Relaxed surfaces of Y4TaN5 (I4)

Miller indices refer to the conventional cell with roughly a = 7.5 Å, c = 4.9 Å. A slab's termination, or an adsorbate's site, needn't be the most stable one. Unless it was free, the lattice is the bulk crystal's, which may come from another functional.

A (001) slab (15 N, 3 Ta and 12 Y atoms), relaxed in r2SCAN with the first 10 atoms held:
30
Lattice="7.5038 0 0 0 7.5038 0 0 0 20.5922" pbc="T T F"
N 3.752 3.752 10.08
N 2.078 0.696 10.337
Y 4.512 1.491 10.322
N 6.808 2.078 10.337
Y 1.491 2.991 10.322
Y 6.013 4.512 10.322
N 0.696 5.426 10.337
Y 2.991 6.013 10.322
N 5.426 6.808 10.337
Ta 0 0 10.512
Y 2.243 0.777 7.933
N 4.454 1.668 7.919
Y 6.727 2.243 7.933
N 1.668 3.05 7.919
N 5.836 4.454 7.919
Y 0.777 5.261 7.933
N 3.05 5.836 7.919
Y 5.261 6.727 7.933
N 0 0 8.057
Ta 3.752 3.752 8.149
Ta 3.752 3.752 12.295
N 0 0 12.493
Y 2.297 0.835 12.735
N 4.446 1.67 12.681
Y 6.669 2.297 12.735
N 1.67 3.057 12.681
N 5.834 4.446 12.681
Y 0.835 5.206 12.735
N 3.057 5.834 12.681
Y 5.206 6.669 12.735

A (001) slab (15 N, 3 Ta and 12 Y atoms), relaxed in r2SCAN with the first 19 atoms held:
30
Lattice="7.5038 0 0 0 7.5038 0 0 0 20.5922" pbc="T T F"
Y 2.297 0.835 6.608
Y 6.669 2.297 6.608
Y 0.835 5.206 6.608
Y 5.206 6.669 6.608
N 4.446 1.67 6.662
N 1.67 3.057 6.662
N 5.834 4.446 6.662
N 3.057 5.834 6.662
N 0 0 6.85
Ta 3.752 3.752 7.047
Ta 0 0 8.83
N 2.078 0.696 9.005
Y 4.512 1.491 9.021
N 6.808 2.078 9.005
Y 1.491 2.991 9.021
Y 6.013 4.512 9.021
N 0.696 5.426 9.005
Y 2.991 6.013 9.021
N 5.426 6.808 9.005
N 3.752 3.752 9.09
Ta 3.752 3.752 11.103
N 0 0 11.268
Y 2.244 0.785 11.4
N 4.451 1.671 11.394
Y 6.719 2.244 11.4
N 1.671 3.053 11.394
N 5.833 4.451 11.394
Y 0.785 5.259 11.4
N 3.053 5.833 11.394
Y 5.259 6.719 11.4

A (001) slab with O added as an adsorbate (15 N, 1 O, 3 Ta and 12 Y atoms), relaxed in r2SCAN with the first 19 atoms held:
31
Lattice="7.5038 0 0 0 7.5038 0 0 0 20.5922" pbc="T T F"
Y 2.243 0.777 6.683
N 4.454 1.668 6.669
Y 6.727 2.243 6.683
N 1.668 3.05 6.669
N 5.836 4.454 6.669
Y 0.777 5.261 6.683
N 3.05 5.836 6.669
Y 5.261 6.727 6.683
N 0 0 6.807
Ta 3.752 3.752 6.899
N 3.752 3.752 8.83
N 2.078 0.696 9.087
Y 4.512 1.491 9.072
N 6.808 2.078 9.087
Y 1.491 2.991 9.072
Y 6.013 4.512 9.072
N 0.696 5.426 9.087
Y 2.991 6.013 9.072
N 5.426 6.808 9.087
Ta 0 0 9.107
N 0 0 11.277
N 4.455 1.674 11.433
N 1.671 3.048 11.433
N 5.83 4.455 11.434
N 3.048 5.832 11.434
Y 2.261 0.798 11.462
Y 6.706 2.262 11.462
Y 0.798 5.242 11.462
Y 5.242 6.705 11.462
Ta 3.751 3.752 11.832
O 3.748 3.75 13.569

A (001) slab (15 N, 3 Ta and 12 Y atoms), relaxed in r2SCAN with the first 19 atoms held:
30
Lattice="7.5038 0 0 0 7.5038 0 0 0 20.5922" pbc="T T F"
Y 2.243 0.777 6.683
N 4.454 1.668 6.669
Y 6.727 2.243 6.683
N 1.668 3.05 6.669
N 5.836 4.454 6.669
Y 0.777 5.261 6.683
N 3.05 5.836 6.669
Y 5.261 6.727 6.683
N 0 0 6.807
Ta 3.752 3.752 6.899
N 3.752 3.752 8.83
N 2.078 0.696 9.087
Y 4.512 1.491 9.072
N 6.808 2.078 9.087
Y 1.491 2.991 9.072
Y 6.013 4.512 9.072
N 0.696 5.426 9.087
Y 2.991 6.013 9.072
N 5.426 6.808 9.087
Ta 0 0 9.141
Ta 3.752 3.752 11.048
N 0 0 11.204
N 4.446 1.67 11.425
N 1.67 3.058 11.425
N 5.834 4.446 11.425
N 3.058 5.834 11.425
Y 2.277 0.821 11.466
Y 6.683 2.277 11.466
Y 0.821 5.226 11.466
Y 5.227 6.683 11.466
